Relaxed surfaces of CrSiTe3 (R-3)

Miller indices refer to the conventional cell with roughly a = 6.8 Å, c = 21.8 Å. A slab's termination, or an adsorbate's site, needn't be the most stable one. Unless it was free, the lattice is the bulk crystal's, which may come from another functional.

A (0001) slab with Cl added as an adsorbate (1 Cl, 2 Cr, 2 Si and 6 Te atoms, net moment 5.4 μB), relaxed in RPBE with the first 6 atoms held:
11
Lattice="6.8096 0 0 -3.4048 5.8973 0 0 0 17.7373" pbc="T T F"
Te 4.341 0 5.855
Te 1.234 2.137 5.855
Te -2.171 3.76 5.855
Si 0 0 6.472
Cr 3.405 1.966 7.619
Cr 0 3.932 7.618
Si 0.001 0.001 9.205
Te 5.504 2.259 9.293
Te 2.1 3.639 9.296
Te -0.794 5.896 9.294
Cl 0.005 0.003 11.428

A (0001) slab with Cl added as an adsorbate (1 Cl, 2 Cr, 2 Si and 6 Te atoms, net moment 5 μB), relaxed in RPBE with the first 6 atoms held:
11
Lattice="6.8096 0 0 -3.4048 5.8973 0 0 0 17.7373" pbc="T T F"
Te 4.341 0 5.855
Te 1.234 2.137 5.855
Te -2.171 3.76 5.855
Si 0 0 6.472
Cr 3.405 1.966 7.619
Cr 0 3.932 7.618
Si 0.069 0.119 8.768
Te 2.206 3.821 9.131
Te 2.511 0.011 9.406
Te -1.245 2.18 9.406
Cl 1.98 3.449 11.707

A (0001) slab (2 Cr, 2 Si and 6 Te atoms, net moment 6 μB), relaxed in RPBE with the first 6 atoms held:
10
Lattice="6.8096 0 0 -3.4048 5.8973 0 0 0 17.7373" pbc="T T F"
Te 4.341 0 5.855
Te 1.234 2.137 5.855
Te -2.171 3.76 5.855
Si 0 0 6.472
Cr 3.405 1.966 7.619
Cr 0 3.932 7.618
Si 6.808 0 8.765
Te 2.465 0 9.384
Te -1.234 2.137 9.385
Te 2.17 3.761 9.382
